Relaxed surfaces of W7B2 (Cmmm)

Miller indices refer to the conventional cell with roughly a = 3.2 Å, b = 24.3 Å, c = 3.2 Å. A slab's termination, or an adsorbate's site, needn't be the most stable one. Unless it was free, the lattice is the bulk crystal's, which may come from another functional.

A (010) slab (2 B and 7 W atoms), relaxed in r2SCAN:
9
Lattice="3.1496 0 0 0 3.1767 0 0 0 25.8297" pbc="T T F"
B 0 0 7.557
W 1.575 1.588 8.06
W 0 0 9.826
W 1.575 1.588 11.336
W 0 0 12.915
W 1.575 1.588 14.493
W 0 0 16.004
W 1.575 1.588 17.77
B 0 0 18.273

A (010) slab with N added as an adsorbate (8 B, 1 N and 28 W atoms), relaxed in r2SCAN with the first 24 atoms held:
37
Lattice="0 6.3535 0 -6.2992 -3.1767 0 0 0 25.8297" pbc="T T F"
B -3.15 0 6.307
B 0 0 6.307
B -3.15 3.177 6.307
B 0 3.177 6.307
W -4.724 -1.588 6.81
W -4.724 1.588 6.81
W -1.575 1.588 6.81
W -1.575 4.765 6.81
W -3.15 0 8.576
W 0 0 8.576
W -3.15 3.177 8.576
W 0 3.177 8.576
W -4.724 -1.588 10.086
W -4.724 1.588 10.086
W -1.575 1.588 10.086
W -1.575 4.765 10.086
W -3.15 0 11.665
W 0 0 11.665
W -3.15 3.177 11.665
W 0 3.177 11.665
W -4.724 -1.588 13.243
W -4.724 1.588 13.243
W -1.575 1.588 13.243
W -1.575 4.765 13.243
W -6.269 0 14.742
W -3.18 3.177 14.742
W -3.152 0 14.787
W -6.297 3.177 14.787
W -4.724 -1.588 16.549
W -4.724 1.588 16.549
W -1.575 1.712 16.465
W -1.575 4.642 16.465
B -6.269 0 17.037
B -3.18 3.177 17.037
B -2.976 0 17.162
B -0.173 0 17.162
N -1.575 0 17.762

A (010) slab with O added as an adsorbate (8 B, 1 O and 28 W atoms), relaxed in r2SCAN with the first 24 atoms held:
37
Lattice="0 6.3535 0 -6.2992 -3.1767 0 0 0 25.8297" pbc="T T F"
B -3.15 0 6.307
B 0 0 6.307
B -3.15 3.177 6.307
B 0 3.177 6.307
W -4.724 -1.588 6.81
W -4.724 1.588 6.81
W -1.575 1.588 6.81
W -1.575 4.765 6.81
W -3.15 0 8.576
W 0 0 8.576
W -3.15 3.177 8.576
W 0 3.177 8.576
W -4.724 -1.588 10.086
W -4.724 1.588 10.086
W -1.575 1.588 10.086
W -1.575 4.765 10.086
W -3.15 0 11.665
W 0 0 11.665
W -3.15 3.177 11.665
W 0 3.177 11.665
W -4.724 -1.588 13.243
W -4.724 1.588 13.243
W -1.575 1.588 13.243
W -1.575 4.765 13.243
W -3.137 0 14.725
W -3.157 3.177 14.731
W -6.294 0 14.77
W -6.297 3.177 14.797
W -1.604 1.629 16.488
W -1.604 4.724 16.488
W -4.719 -1.534 16.554
W -4.719 1.534 16.554
B -3.176 0 16.985
B -3.092 3.177 16.954
B -0.029 3.177 17.081
B -0.107 0 17.216
O -5.327 3.177 18.02
